Relaxed surfaces of ZrNb2Sc2Sn2H8 (P4/mmm)

Miller indices refer to the conventional cell with roughly a = 3.3 Å, c = 15.8 Å. A slab's termination, or an adsorbate's site, needn't be the most stable one. Unless it was free, the lattice is the bulk crystal's, which may come from another functional.

A (001) slab (8 H, 2 Nb, 2 Sc, 2 Sn and 1 Zr atoms), relaxed in r2SCAN:
15
Lattice="3.3751 0 0 0 3.3751 0 0 0 27.6446" pbc="T T F"
Sn 1.688 1.688 7.326
Sc 0 0 9.385
H 1.688 0 10.554
H 0 1.688 10.554
Nb 1.688 1.688 11.635
H 1.688 0 12.646
H 0 1.688 12.646
Zr 0 0 13.822
H 1.688 0 14.999
H 0 1.688 14.999
Nb 1.688 1.688 16.01
H 1.688 0 17.09
H 0 1.688 17.09
Sc 0 0 18.26
Sn 1.688 1.688 20.318

A (104) slab (40 H, 10 Nb, 10 Sc, 10 Sn and 5 Zr atoms), relaxed in r2SCAN:
75
Lattice="3.3751 0 0 0 20.5529 0 0 0 26.9103" pbc="T T F"
H 0 8.643 7.256
H 1.688 11.022 7.393
H 0 13.851 7.603
H 1.688 16.24 7.803
Sc 0 6.707 7.934
Sn 1.688 4.298 8.121
Nb 1.688 9.236 8.227
Zr 0 11.898 8.376
Nb 1.688 14.452 8.581
H 1.688 7.36 8.691
Sc 0 17.105 8.693
Sn 1.688 19.57 8.797
H 0 9.922 8.921
H 1.688 12.628 9.186
H 0 15.197 9.303
H 0 6.03 9.941
H 1.688 8.729 10.095
H 0 11.572 10.391
Sn 1.688 1.328 10.516
Sc 0 3.991 10.547
H 1.688 14.207 10.513
Nb 1.688 6.747 10.64
Zr 0 9.556 10.945
Nb 1.688 12.292 11.141
Sn 1.688 17.578 11.204
H 1.688 4.861 11.292
Sc 0 15.043 11.347
H 0 7.527 11.394
H 1.688 10.405 11.723
H 0 13.064 11.842
H 0 3.715 12.559
H 1.688 6.397 12.624
H 0 9.242 12.976
Sc 0 1.739 13.061
H 1.688 11.923 13.096
Sn 1.688 19.742 13.051
Nb 1.688 4.511 13.25
Zr 0 7.251 13.455
Nb 1.688 9.991 13.66
H 1.688 2.58 13.814
Sc 0 12.763 13.85
H 0 5.26 13.934
Sn 1.688 15.313 13.859
H 1.688 8.105 14.286
H 0 10.788 14.352
H 0 1.438 15.069
H 1.688 4.097 15.188
H 0 6.975 15.517
H 1.688 9.642 15.618
Sc 0 20.012 15.563
Sn 1.688 17.477 15.706
Nb 1.688 2.211 15.77
Zr 0 4.946 15.965
Nb 1.688 7.755 16.27
H 1.688 0.295 16.397
Sc 0 10.511 16.364
Sn 1.688 13.174 16.394
H 0 2.93 16.519
H 1.688 5.774 16.816
H 0 8.473 16.97
H 0 19.858 17.608
H 1.688 1.874 17.724
H 0 4.58 17.99
Sn 1.688 15.486 18.113
H 1.688 7.142 18.219
Sc 0 17.95 18.217
Nb 1.688 0.05 18.329
Zr 0 2.604 18.534
Nb 1.688 5.266 18.684
Sn 1.688 10.204 18.789
Sc 0 7.795 18.976
H 1.688 18.815 19.107
H 0 0.651 19.307
H 1.688 3.48 19.517
H 0 5.86 19.655

A (103) slab (32 H, 8 Nb, 8 Sc, 8 Sn and 4 Zr atoms), relaxed in r2SCAN:
60
Lattice="3.3751 0 0 0 18.5117 0 0 0 25.567" pbc="T T F"
H 1.688 2.527 7.444
H 0 0.08 7.522
H 1.688 15.682 7.714
Sn 1.688 6.021 7.978
H 0 13.168 7.955
Sc 0 3.539 8.187
Nb 1.688 0.815 8.4
Zr 0 16.74 8.514
Nb 1.688 13.984 8.749
Sc 0 11.3 8.875
H 0 1.683 8.992
Sn 1.688 8.744 9.041
H 1.688 17.593 9.222
H 0 14.83 9.296
H 1.688 12.183 9.492
H 1.688 0.861 10.339
H 0 16.776 10.542
Sn 1.688 4.346 10.62
H 1.688 13.92 10.656
H 0 11.246 10.906
Sc 0 1.817 11.051
Nb 1.688 17.579 11.219
Zr 0 14.89 11.385
Nb 1.688 12.116 11.538
Sc 0 9.347 11.658
H 0 18.436 11.846
Sn 1.688 6.817 12.06
H 0 12.955 12.122
H 1.688 15.803 12.068
H 1.688 10.295 12.331
H 1.688 17.498 13.236
H 0 14.838 13.445
Sn 1.688 2.464 13.507
H 1.688 11.99 13.499
H 0 9.357 13.721
Sc 0 18.446 13.909
Nb 1.688 15.677 14.029
Zr 0 12.903 14.182
Nb 1.688 10.214 14.348
Sc 0 7.464 14.516
H 0 16.547 14.661
Sn 1.688 4.935 14.947
H 1.688 13.873 14.911
H 0 11.017 15.025
H 1.688 8.421 15.228
H 1.688 15.61 16.075
H 1.688 10.2 16.345
H 0 12.963 16.271
Sn 1.688 0.538 16.526
H 0 7.598 16.575
Sc 0 16.494 16.692
Nb 1.688 13.809 16.818
Zr 0 11.053 17.053
Nb 1.688 8.466 17.167
Sc 0 5.742 17.38
Sn 1.688 3.261 17.589
H 0 14.625 17.612
H 1.688 12.111 17.853
H 0 9.202 18.045
H 1.688 6.754 18.123
